Relaxed structures from a DFT study of gaseous Ti(iPr)(OMe)3; name: isopropyltrimethoxotitanium

They can include metastable forms and fragments. An ion may have rearranged or come apart. Learned potentials proposed many of the starting structures.

The neutral form of Ti(iPr)(OMe)3 (6 C, 16 H, 3 O and 1 Ti atoms, singlet), relaxed in ωB97X-D3(BJ):
26
pbc="F F F"
Ti 0.403 0.102 0.311
C -1.999 0.889 -1.217
C -1.614 -0.105 -0.12
C -1.909 -1.555 -0.504
H -1.451 0.68 -2.152
H -3.078 0.837 -1.457
H -1.774 1.929 -0.926
H -2.142 0.15 0.819
H -1.318 -1.861 -1.385
H -2.975 -1.701 -0.763
H -1.67 -2.253 0.314
C 1.835 0.257 -2.385
O 1.204 -0.266 -1.247
H 2.018 1.341 -2.278
H 1.204 0.096 -3.276
H 2.802 -0.248 -2.55
C 0.868 2.687 1.892
O 0.593 1.8 0.842
H 0.017 3.375 2.038
H 1.763 3.289 1.661
H 1.045 2.145 2.838
C 1.255 -2.361 1.917
O 0.726 -1.103 1.594
H 1.824 -2.784 1.07
H 1.93 -2.279 2.786
H 0.441 -3.06 2.175

The cation of Ti(iPr)(OMe)3 (6 C, 16 H, 3 O and 1 Ti atoms, charge +1, doublet), relaxed in ωB97X-D3(BJ):
26
pbc="F F F"
Ti 0.115 0.434 -0.029
C 0.753 -2.507 0.02
C 0.019 -1.654 1
C -1.455 -1.79 1.191
H 0.809 -3.534 0.438
H 1.788 -2.175 -0.145
H 0.222 -2.589 -0.942
H 0.598 -1.255 1.852
H -1.982 -1.993 0.247
H -1.632 -2.661 1.857
H -1.905 -0.922 1.697
C -1.819 0.507 -2.456
O -0.82 0.232 -1.485
H -2.289 -0.44 -2.761
H -1.352 0.979 -3.333
H -2.581 1.179 -2.032
C 3.016 1.027 -0.982
O 1.81 0.72 -0.3
H 2.864 0.946 -2.068
H 3.795 0.319 -0.662
H 3.327 2.05 -0.723
C -0.656 2.68 1.96
O -0.591 1.536 1.121
H -1.316 3.429 1.499
H 0.35 3.103 2.099
H -1.069 2.382 2.935

The anion of Ti(iPr)(OMe)3 (6 C, 16 H, 3 O and 1 Ti atoms, charge -1, doublet), relaxed in ωB97X-D3(BJ):
26
pbc="F F F"
Ti -1.009 -0.413 0.011
C 2.056 -0.074 0.402
C 0.765 0.735 0.545
C 0.662 1.353 1.942
H 2.169 -0.498 -0.612
H 2.977 0.516 0.615
H 2.065 -0.928 1.106
H 0.787 1.561 -0.201
H -0.238 1.986 2.041
H 0.581 0.565 2.715
H 1.54 1.981 2.22
C -0.107 -3.058 1.004
O -0.943 -1.955 1.119
H 0.668 -3.072 1.801
H 0.428 -3.093 0.031
H -0.677 -4.009 1.092
C -2.449 2.142 -0.405
O -2.419 0.868 0.145
H -1.644 2.799 -0.007
H -3.413 2.651 -0.19
H -2.333 2.129 -1.512
C 0.124 -0.427 -2.786
O -0.785 -0.882 -1.846
H 0.707 0.455 -2.439
H 0.868 -1.209 -3.062
H -0.38 -0.124 -3.732

The neutral form of Ti(iPr)(OMe)2 (5 C, 13 H, 2 O and 1 Ti atoms, doublet), relaxed in ωB97X-D3(BJ):
21
pbc="F F F"
Ti 0.468 0.541 -0.142
C -0.897 -2.047 -1.038
C -1.195 -0.561 -0.813
C -2.457 -0.34 0.026
H -0.699 -2.562 -0.082
H -1.748 -2.572 -1.514
H -0.013 -2.201 -1.678
H -1.348 -0.082 -1.809
H -2.339 -0.76 1.041
H -3.345 -0.828 -0.421
H -2.696 0.73 0.147
C 3.376 -0.521 -0.876
O 2.053 -0.122 -0.678
H 3.461 -1.621 -0.819
H 4.042 -0.082 -0.112
H 3.732 -0.199 -1.87
C -0.084 2.675 2.162
O 0.085 1.77 1.112
H -1.117 2.626 2.551
H 0.11 3.707 1.822
H 0.609 2.449 2.991

The cation of Ti(iPr)(OMe)2 (5 C, 13 H, 2 O and 1 Ti atoms, charge +1, singlet), relaxed in ωB97X-D3(BJ):
21
pbc="F F F"
Ti -0.367 -0.556 0.072
C -1.857 0.993 -0.945
C -0.351 1.209 -0.89
C 0.133 2.414 -0.096
H -2.432 1.848 -0.561
H -2.237 0.691 -1.93
H -2.238 0.162 -0.249
H 0.116 1.113 -1.88
H -0.14 3.352 -0.609
H 1.228 2.4 0.008
H -0.305 2.444 0.914
C 0.939 -0.385 2.922
O 0.248 -0.339 1.679
H 1.771 -1.1 2.855
H 1.325 0.619 3.15
H 0.239 -0.701 3.708
C 0.818 -2.887 -1.658
O 0.173 -1.791 -1.018
H 1.413 -2.506 -2.501
H 0.051 -3.581 -2.03
H 1.471 -3.402 -0.94

The anion of Ti(iPr)(OMe)2 (5 C, 13 H, 2 O and 1 Ti atoms, charge -1, triplet), relaxed in ωB97X-D3(BJ):
21
pbc="F F F"
Ti 0.402 -0.089 0.757
C -2.027 0.726 -1.08
C -1.103 -0.473 -0.837
C -0.405 -0.881 -2.139
H -1.452 1.62 -1.39
H -2.786 0.55 -1.88
H -2.576 1.008 -0.163
H -1.74 -1.326 -0.514
H 0.286 -0.089 -2.489
H -1.112 -1.076 -2.982
H 0.208 -1.791 -2.009
C 3.306 -0.545 -0.622
O 2.145 -0.341 0.077
H 3.955 0.36 -0.637
H 3.113 -0.816 -1.684
H 3.919 -1.368 -0.189
C -0.829 0.913 3.575
O -0.544 0.465 2.311
H -0.31 1.868 3.818
H -0.533 0.183 4.363
H -1.918 1.102 3.714
